Relaxed surfaces of CrPb15S32 (I4)

Miller indices refer to the conventional cell with roughly a = 12.2 Å, c = 15.5 Å. A slab's termination, or an adsorbate's site, needn't be the most stable one. Unless it was free, the lattice is the bulk crystal's, which may come from another functional.

A (112) slab (2 Cr, 30 Pb and 64 S atoms, net moment 8 μB), relaxed in r2SCAN with the first 47 atoms held:
96
Lattice="11.5604 0 0 0 17.3403 0 0 0 24.4496" pbc="T T F"
S 7.577 6.562 9.98
S 1.766 6.509 10.091
S 1.801 15.188 10.083
S 7.534 15.166 10.146
S 2.506 1.116 10.727
Pb 11.141 8.634 10.74
S 8.354 9.742 10.665
S 8.349 11.823 10.715
S 8.302 1.15 10.823
S 2.581 3.192 10.77
S 8.349 3.23 10.833
Pb 5.428 4.279 10.829
Pb 11.193 4.335 10.813
S 2.474 9.808 10.79
S 2.555 11.882 10.786
Pb 11.193 13.005 10.813
Pb 5.395 13.061 10.8
Pb 11.272 0.036 10.855
Pb 5.204 0 11.049
Pb 5.1 8.67 11.168
S 9.11 6.533 11.387
S 3.285 6.451 11.505
S 3.346 15.104 11.469
S 9.11 15.125 11.504
S 5.02 2.237 12.945
S 10.884 2.137 12.951
S 4.992 10.889 13.011
S 10.768 10.886 12.966
S 11.528 5.44 13.637
S 5.796 5.458 13.645
Pb 2.87 13.092 13.641
S 5.809 14.149 13.617
S 0.085 14.188 13.622
S 0.134 16.268 13.611
Pb 8.621 17.319 13.645
Pb 2.924 4.248 13.689
Pb 8.644 4.335 13.703
S 5.802 7.532 13.725
S 11.544 7.52 13.682
Pb 8.704 8.692 13.719
Pb 8.644 13.005 13.703
S 5.861 16.224 13.686
Pb 2.699 8.67 13.89
S 0.911 2.108 14.296
S 6.588 2.152 14.305
S 6.585 10.831 14.34
S 0.751 10.844 14.36
S 9.927 10.713 7.432
S 9.879 2.122 7.538
S 4.154 2.205 7.506
S 4.126 10.785 7.469
Pb 8.28 4.35 8.039
Pb 8.291 12.765 7.988
Pb 2.409 0.082 8.057
Pb 2.435 4.358 8.098
S 5.006 5.517 8.103
S 4.989 7.596 8.116
Pb 2.165 8.768 8.118
Pb 2.363 12.95 8.095
S 4.871 14.129 8.128
S 10.794 5.455 8.171
S 10.689 7.519 8.158
S 10.719 14.116 8.158
S 4.907 16.196 8.238
S 10.645 16.184 8.161
Pb 8.079 17.326 8.203
S 5.785 10.752 8.731
S 11.515 2.168 8.811
S 11.515 10.809 8.76
S 5.719 2.133 8.866
Cr 6.976 8.67 8.994
Cr 2.009 0.011 14.652
S 2.575 15.259 15.636
S 8.368 6.528 15.749
S 2.577 6.481 15.773
S 8.396 15.231 15.752
S 3.387 1.067 16.29
Pb 0.196 4.439 16.319
Pb 5.953 4.363 16.32
Pb 5.936 13.047 16.303
Pb 0.236 13.053 16.303
Pb 5.954 17.273 16.285
S 9.124 1.195 16.375
S 3.395 3.14 16.374
S 9.212 3.26 16.435
Pb 5.945 8.632 16.384
Pb 0.1 8.652 16.428
S 9.18 9.845 16.406
S 3.43 11.901 16.446
S 9.244 11.917 16.421
S 3.412 9.828 16.454
Pb 11.492 0.107 16.813
S 4.228 6.476 17.037
S 9.995 6.498 17.046
S 4.174 15.204 16.962
S 10.035 15.189 17.026

A (100) slab (2 Cr, 30 Pb and 64 S atoms, net moment 8 μB), relaxed in r2SCAN:
96
Lattice="12.2614 0 0 0 15.2934 0 0 0 28.252" pbc="T T F"
S 11.609 9.763 7.221
S 11.454 1.533 7.349
S 0.601 13.279 7.415
S 7.016 13.288 7.45
Pb 9.411 11.102 8.144
Pb 2.725 11.384 8.143
Pb 2.523 15.254 8.138
Pb 9.317 0.007 8.304
S 11.215 13.234 8.67
S 5.402 13.336 8.729
S 0.574 1.673 8.863
S 0.591 9.848 8.856
S 2.348 5.881 10.167
S 3.88 9.686 10.21
S 2.313 13.304 10.175
S 3.632 1.657 10.269
S 9.952 1.864 10.368
S 8.446 5.703 10.388
S 8.539 13.319 10.37
S 9.99 9.656 10.475
Pb 0.141 4.323 10.992
Pb 0.342 7.984 10.957
Pb 5.957 11.63 10.976
Pb 5.771 15.131 10.966
Cr 12.174 1.371 11.117
Pb 12.025 11.81 11.148
Pb 6.39 3.805 11.177
Pb 6.373 7.629 11.194
S 3.764 5.751 11.68
S 2.474 9.644 11.741
S 3.686 13.335 11.747
S 2.202 1.732 11.782
S 8.418 1.849 11.777
S 9.981 5.763 11.784
S 8.358 9.634 11.752
S 9.806 13.408 12.025
S 5.416 2.026 13.301
S 0.83 5.689 13.345
S 6.809 5.687 13.255
S 11.463 1.713 13.36
S 5.473 9.395 13.404
S 11.645 9.624 13.35
S 6.767 13.349 13.441
S 0.815 13.357 13.554
Pb 3.197 3.84 13.947
Pb 3.265 7.648 13.98
Pb 8.929 0.044 14.131
Pb 9.393 3.86 14.127
Pb 9.463 7.691 14.121
Pb 8.999 11.506 14.125
Pb 2.866 0.001 14.272
Pb 2.933 11.486 14.305
S 5.316 5.71 14.698
S 0.658 1.748 14.848
S 11.625 5.702 14.811
S 6.747 1.977 14.902
S 6.929 9.36 14.892
S 5.301 13.336 14.907
S 0.715 9.672 14.951
S 11.584 13.334 14.997
S 8.586 5.762 16.227
S 3.657 1.997 16.511
S 10.034 1.987 16.5
S 2.445 5.689 16.505
S 3.929 9.378 16.47
S 9.974 9.495 16.475
S 8.411 13.409 16.468
S 2.367 13.398 16.572
Pb 6.367 4.163 17.104
Cr 6.218 9.018 17.135
Pb 12.002 11.452 17.075
Pb 12.019 15.276 17.058
Pb 5.788 0.337 17.295
Pb 0.173 3.984 17.276
Pb 0.36 7.484 17.286
Pb 5.99 11.97 17.26
S 8.402 2.01 17.777
S 9.853 5.672 17.882
S 8.44 9.511 17.884
S 9.947 13.35 17.864
S 2.251 2.039 18.042
S 2.498 9.304 17.983
S 3.818 5.658 18.077
S 3.783 13.528 18.085
S 5.539 2.202 19.396
S 5.557 9.319 19.389
S 0.728 5.689 19.523
S 7.177 5.588 19.582
Pb 9.075 7.653 19.948
Pb 8.982 3.455 20.108
Pb 3.406 3.737 20.109
Pb 3.607 7.607 20.114
S 5.53 5.633 20.837
S 11.376 5.642 20.802
S 6.938 9.18 20.903
S 6.783 2.116 21.031

A (112) slab (2 Cr, 30 Pb and 64 S atoms, net moment 6 μB), relaxed in r2SCAN with the first 31 atoms held:
96
Lattice="11.5604 0 0 0 17.3403 0 0 0 25.9495" pbc="T T F"
Pb 11.272 0.036 10.849
Pb 5.204 0 11.043
Pb 5.1 8.67 11.162
S 9.11 6.533 11.381
S 3.285 6.451 11.499
S 3.346 15.104 11.463
S 9.11 15.125 11.498
S 10.884 2.137 12.945
S 5.02 2.237 12.939
S 4.992 10.889 13.005
S 10.768 10.886 12.96
S 11.528 5.44 13.631
S 5.796 5.458 13.639
Pb 2.87 13.092 13.635
S 5.809 14.149 13.611
S 0.085 14.188 13.616
S 0.134 16.268 13.605
Pb 8.621 17.319 13.639
Pb 2.924 4.248 13.683
Pb 8.644 4.335 13.697
S 5.802 7.532 13.719
S 11.544 7.52 13.676
Pb 8.704 8.692 13.713
Pb 8.644 13.005 13.697
S 5.861 16.224 13.68
Pb 2.699 8.67 13.884
S 0.911 2.108 14.29
S 6.588 2.152 14.299
S 6.585 10.831 14.334
S 0.751 10.844 14.354
Cr 1.991 0 14.687
S 4.165 10.689 7.229
S 4.028 2.143 7.294
S 5.244 7.496 7.842
S 5.299 5.458 7.901
Pb 2.045 4.071 8.036
S 10.734 5.524 8.05
S 10.646 7.586 7.971
Pb 2.02 8.847 7.953
Pb 2.157 12.662 7.979
S 5.175 14.097 7.989
Pb 2.024 0.259 8.055
Pb 8.096 4.425 8.072
Pb 8.01 13.052 8.118
S 10.685 14.171 8.093
S 10.614 16.242 8.117
S 5.131 16.166 8.153
Pb 7.783 17.278 8.168
S 0.167 10.801 8.289
S 0.089 2.227 8.414
S 5.766 10.679 8.556
S 5.586 2.128 8.656
Cr 6.945 8.61 8.92
S 7.616 6.494 9.936
S 1.743 6.484 10.106
S 1.773 15.136 10.103
S 7.614 15.149 10.076
Pb 11.083 8.682 10.464
S 8.337 9.752 10.479
S 8.295 3.219 10.642
Pb 5.342 4.237 10.646
S 2.577 9.767 10.641
S 2.65 11.828 10.629
S 8.29 11.819 10.604
Pb 5.299 13.052 10.641
S 2.566 1.091 10.707
S 8.303 1.146 10.657
S 2.616 3.156 10.708
Pb 11.221 4.416 10.71
Pb 11.255 13.123 10.722
S 2.621 15.218 15.576
S 8.445 6.507 15.745
S 2.585 6.493 15.766
S 8.46 15.221 15.765
S 3.441 1.045 16.241
S 9.028 1.148 16.256
S 3.419 3.112 16.32
S 9.235 3.193 16.279
Pb 5.952 4.39 16.307
S 9.001 9.803 16.321
S 9.227 11.843 16.336
Pb 5.961 13.087 16.292
Pb 6.005 17.257 16.304
Pb 5.961 8.643 16.407
S 3.488 9.813 16.366
S 3.474 11.876 16.354
Pb 11.455 8.577 16.498
Pb 11.452 0.019 16.778
Pb 0.357 3.776 16.888
Pb 0.37 12.383 16.862
S 4.202 15.202 16.921
S 4.251 6.486 16.997
S 9.922 6.421 17.165
S 9.899 15.135 17.231
S 0.518 10.201 18.321
S 0.333 1.758 18.552

A (112) slab (2 Cr, 30 Pb and 64 S atoms, net moment 6.1 μB), relaxed in r2SCAN with the first 31 atoms held:
96
Lattice="11.5604 0 0 0 17.3403 0 0 0 25.9495" pbc="T T F"
Pb 11.272 0.036 10.849
Pb 5.204 0 11.043
Pb 5.1 8.67 11.162
S 9.11 6.533 11.381
S 3.285 6.451 11.499
S 3.346 15.104 11.463
S 9.11 15.125 11.498
S 10.884 2.137 12.945
S 5.02 2.237 12.939
S 4.992 10.889 13.005
S 10.768 10.886 12.96
S 11.528 5.44 13.631
S 5.796 5.458 13.639
Pb 2.87 13.092 13.635
S 5.809 14.149 13.611
S 0.085 14.188 13.616
S 0.134 16.268 13.605
Pb 8.621 17.319 13.639
Pb 2.924 4.248 13.683
Pb 8.644 4.335 13.697
S 5.802 7.532 13.719
S 11.544 7.52 13.676
Pb 8.704 8.692 13.713
Pb 8.644 13.005 13.697
S 5.861 16.224 13.68
Pb 2.699 8.67 13.884
S 0.911 2.108 14.29
S 6.588 2.152 14.299
S 6.585 10.831 14.334
S 0.751 10.844 14.354
Cr 1.991 0 14.687
S 4.163 10.677 7.238
S 4.031 2.127 7.294
S 5.298 5.441 7.909
S 5.222 7.488 7.864
Pb 2.022 0.248 8.049
Pb 2.037 4.055 8.029
S 10.662 7.586 7.979
Pb 2.01 8.823 7.964
Pb 2.152 12.643 7.982
S 5.187 14.086 7.991
Pb 8.096 4.422 8.065
S 10.737 5.522 8.057
Pb 8.017 13.04 8.121
S 10.685 14.164 8.096
S 5.139 16.151 8.148
S 10.613 16.231 8.119
Pb 7.789 17.275 8.171
S 0.166 10.797 8.29
S 0.094 2.202 8.386
S 5.761 10.675 8.563
S 5.583 2.112 8.662
Cr 6.946 8.606 8.923
S 7.619 6.491 9.932
S 1.742 6.485 10.111
S 1.772 15.133 10.107
S 7.618 15.145 10.073
Pb 11.077 8.688 10.49
S 8.33 9.752 10.499
S 8.297 3.219 10.64
Pb 5.335 4.255 10.625
S 2.647 11.826 10.633
S 8.289 11.822 10.61
S 2.563 1.09 10.703
S 8.303 1.146 10.658
S 2.609 3.154 10.697
Pb 11.221 4.428 10.732
S 2.571 9.766 10.651
Pb 5.3 13.041 10.65
Pb 11.258 13.118 10.74
S 2.62 15.221 15.575
S 8.436 6.501 15.746
S 2.603 6.472 15.751
S 8.469 15.23 15.769
S 3.44 1.05 16.236
S 9.032 1.157 16.249
S 3.413 3.115 16.313
S 9.228 3.201 16.278
Pb 5.963 4.398 16.309
S 9 9.808 16.32
S 9.197 11.853 16.332
Pb 5.95 13.072 16.294
Pb 6.003 17.257 16.305
Pb 5.963 8.637 16.406
S 3.473 9.808 16.376
S 3.462 11.87 16.358
Pb 11.48 8.611 16.573
Pb 11.462 0.055 16.791
Pb 0.339 3.826 16.875
Pb 0.343 12.41 16.871
S 4.199 15.204 16.921
S 4.255 6.479 17
S 9.88 6.423 17.2
S 9.898 15.164 17.24
S 0.451 10.305 18.398
S 0.328 1.809 18.55

A (101) slab (2 Cr, 30 Pb and 64 S atoms, net moment 6 μB), relaxed in r2SCAN with the first 53 atoms held:
96
Lattice="11.5604 0 0 5.0579 10.3952 0 0 0 33.5897" pbc="T T F"
Pb 1.255 0.785 11.634
S 3.548 3.12 12.125
S 9.323 3.142 12.086
S 6.09 8.268 12.095
S 11.917 8.321 12.055
S 5.14 2.338 13.202
S 10.867 2.339 13.225
S 7.665 7.484 13.205
S 13.462 7.486 13.164
Pb 7.2 4.503 13.87
Pb 12.986 4.61 13.866
Pb 9.827 9.721 13.906
Pb 15.32 9.583 14.048
S 7.564 0.296 14.395
S 4.364 5.504 14.429
S 1.8 0.272 14.494
S 10.201 5.534 14.455
S 1.847 2.001 15.649
S 7.638 2.004 15.576
S 4.416 7.198 15.632
S 10.25 7.275 15.593
Pb 4.69 2.934 16.243
Pb 10.486 2.879 16.225
Pb 7.176 8.133 16.201
S 6.824 5.146 16.84
S 12.635 5.251 16.776
S 9.439 10.317 16.813
S 10.078 0.008 16.863
Cr 12.107 7.573 17.087
S 2.608 4.45 17.933
S 11.026 9.55 17.919
S 8.343 4.317 17.987
S 5.144 9.582 17.951
Pb 7.982 1.275 18.593
Pb 4.639 6.56 18.553
Pb 2.142 1.34 18.653
Pb 10.158 6.354 18.93
S 13.412 7.525 19.102
S 5.026 2.298 19.207
S 10.854 2.308 19.224
S 7.532 7.512 19.243
S 13.407 9.233 20.292
S 5.041 4.008 20.393
S 10.86 3.993 20.435
S 7.613 9.243 20.384
Pb 10.453 10.219 21.046
Pb 16.251 10.165 21.026
Pb 13.762 4.965 21.07
Pb 7.757 4.852 21.2
S 1.801 1.993 21.621
S 7.534 1.94 21.661
S 4.265 7.21 21.652
S 10.05 7.188 21.691
S 6.477 2.188 7.147
S 11.601 0.545 7.301
S 8.043 5.678 7.43
Cr 6.397 4.268 7.934
S 7.419 0.781 8.328
S 4.461 5.17 8.3
S 9.786 5.394 8.48
S 1.637 0.343 8.599
Pb 10.037 2.095 8.841
Pb 6.582 8.05 9.121
Pb 3.733 2.453 9.252
Pb 12.205 7.697 9.298
S 12.665 3.377 9.741
S 15.017 8.543 9.68
S 9.321 8.572 9.773
S 6.88 3.503 9.967
S 12.592 5.193 10.747
S 15.046 10.276 10.827
S 9.275 10.293 10.943
S 6.841 5.239 11.059
Pb 9.621 6.022 11.3
Pb 3.944 6.145 11.298
Pb 7.265 0.945 11.444
S 3.368 1.161 22.702
S 9.081 1.244 22.863
S 5.792 6.519 22.856
S 11.584 6.45 22.881
Pb 13.496 8.627 23.227
Pb 8.004 8.652 23.268
Pb 5.346 3.017 23.503
Pb 11.592 3.278 23.675
S 2.677 4.505 23.979
S 10.863 9.632 24.004
S 8.21 4.365 24.055
S 5.062 9.578 24.125
S 8.242 6.142 25.12
S 14.132 6.269 25.076
S 6.011 0.93 25.187
S 11.529 0.89 25.314
Pb 5.185 7.143 25.429
Pb 8.966 2.154 25.713
Pb 10.928 6.48 25.77
S 11.058 3.949 26.3

A (211) slab (3 Cr, 45 Pb and 96 S atoms, net moment 7.8 μB), relaxed in r2SCAN with the first 48 atoms held:
144
Lattice="11.5604 0 0 3.6134 19.2659 0 0 0 28.7826" pbc="T T F"
Pb 6.538 0.679 12.372
Pb 0.697 0.706 12.455
Pb 8.382 10.338 12.497
Pb 2.315 10.148 12.552
S 10.518 16.986 12.636
S 2.972 7.29 12.742
S 8.805 7.377 12.747
S 4.724 16.949 12.721
S 5.38 4.91 12.772
S 11.19 5.032 12.769
S 7.161 14.516 12.835
S 12.936 14.555 12.812
S 3.581 1.262 13.413
S 9.409 1.263 13.432
S 6.898 3.621 13.356
S 1.163 3.763 13.376
S 11.177 10.937 13.403
S 2.92 13.291 13.402
S 8.753 13.302 13.382
S 5.413 10.867 13.477
Pb 5.732 7.82 13.7
Pb 13.361 17.431 13.736
Pb 7.564 17.468 13.78
Cr 10.662 6.894 14.191
Pb 3.194 5.286 14.961
Pb 10.813 14.85 15.036
Pb 5.039 14.945 15.086
Pb 8.713 4.921 15.186
S 9.416 2.124 15.32
S 3.596 2.158 15.291
S 7.995 9.411 15.316
S 5.46 11.794 15.339
S 11.252 11.833 15.276
S 2.131 9.461 15.402
S 9.703 18.999 15.365
S 3.97 19.065 15.357
S 11.967 5.852 15.917
S 3.699 8.209 15.939
S 9.582 8.197 15.896
S 5.515 17.79 15.905
S 11.279 17.768 15.939
S 6.088 5.77 16.033
S 7.978 15.441 16.019
S 13.814 15.454 16.056
Pb 2.539 12.27 16.274
Pb 8.303 12.309 16.317
Pb 6.312 2.49 16.411
Pb 0.757 2.652 16.353
S 5.723 7.843 7.444
S 11.365 7.938 7.431
S 13.448 17.528 7.377
Pb 3.421 0.966 7.625
Pb 10.983 10.6 7.615
S 7.401 17.562 7.577
Pb 9.196 0.792 7.662
S 2.153 5.409 7.691
S 7.953 5.44 7.7
Pb 5.249 10.503 7.668
S 3.921 15.024 7.695
S 9.64 15.624 7.765
S 0.321 1.615 8.337
S 9.487 4.214 8.291
S 7.879 11.293 8.262
S 13.624 11.322 8.305
S 11.061 14.22 8.268
S 6.079 0.651 8.434
S 3.663 4.208 8.357
S 5.307 13.696 8.386
Pb 8.349 8.1 8.521
Pb 2.337 8.266 8.595
Pb 4.41 17.726 8.585
Cr 9.228 17.604 9.049
Pb 13.217 15.654 9.384
Pb 11.501 5.86 9.499
Pb 5.691 6 9.461
Pb 7.343 15.101 9.703
S 6.201 2.172 9.868
S 11.916 2.646 10.133
S 7.931 12.243 10.091
S 13.648 12.252 10.15
S 2.905 0.444 10.3
S 4.732 9.964 10.313
S 10.583 10.08 10.292
S 8.832 0.371 10.356
S 10.445 16.333 10.68
S 12.051 8.744 10.844
S 2.905 6.402 10.883
S 8.748 6.403 10.927
S 6.266 8.707 10.881
S 4.684 15.937 10.929
S 7.994 18.383 10.879
S 13.945 18.354 10.909
Pb 9.075 3.3 10.989
Pb 10.966 12.981 11.129
Pb 3.262 3.444 11.151
Pb 4.885 12.842 11.261
Pb 11.585 9.608 17.518
Pb 9.733 0.053 17.683
Pb 5.818 9.647 17.662
Pb 7.39 19.202 17.69
S 11.924 6.77 17.767
S 2.742 4.279 17.856
S 8.483 4.259 17.927
S 6.173 6.681 17.883
S 4.608 14.035 17.896
S 10.351 13.98 17.861
S 7.993 16.379 17.863
S 13.882 16.36 17.919
S 10.046 3.015 18.423
S 4.286 3.083 18.512
S 8.626 10.395 18.543
S 11.855 12.731 18.5
S 6.127 12.766 18.502
S 1.04 0.857 18.58
S 6.891 0.705 18.671
S 2.911 10.516 18.672
Pb 9.056 7.002 19.337
Pb 3.297 7.403 19.332
Pb 10.767 16.862 19.262
Cr 4.153 15.824 19.385
Pb 12.379 5.021 20.207
Pb 8.007 14.763 20.211
Pb 6.056 4.993 20.276
S 11.158 8.908 20.332
S 8.54 11.427 20.339
Pb 13.374 14.322 20.284
S 1.124 1.865 20.383
S 5.459 8.919 20.447
S 13.208 18.389 20.427
S 6.848 1.759 20.452
S 2.831 11.508 20.491
S 7.154 18.616 20.46
S 3.312 17.328 20.902
Pb 3.837 2.086 21.108
Pb 9.557 2.57 21.082
S 6.898 7.619 21.13
S 12.709 7.788 21.093
Pb 11.093 11.792 21.106
Pb 5.478 12.195 21.112
S 8.703 17.408 21.092
S 3.576 5.406 21.225
S 5.39 14.958 21.18
S 9.639 5.222 21.327
S 11.021 14.816 21.318
